Relaxed crystal structures

Cs2PdP2 (Cmcm), relaxed in r2SCAN:
{"group": "Cmcm", "cell": {"a": 6.908, "b": 15, "c": 6.219}, "sites": [["Cs", "4c", 0, 0.2125, 0.25], ["Cs", "4c", 0, 0.5827, 0.25], ["Pd", "4a", 0, 0, 0], ["P", "8g", 0.1566, 0.9005, 0.25]]}
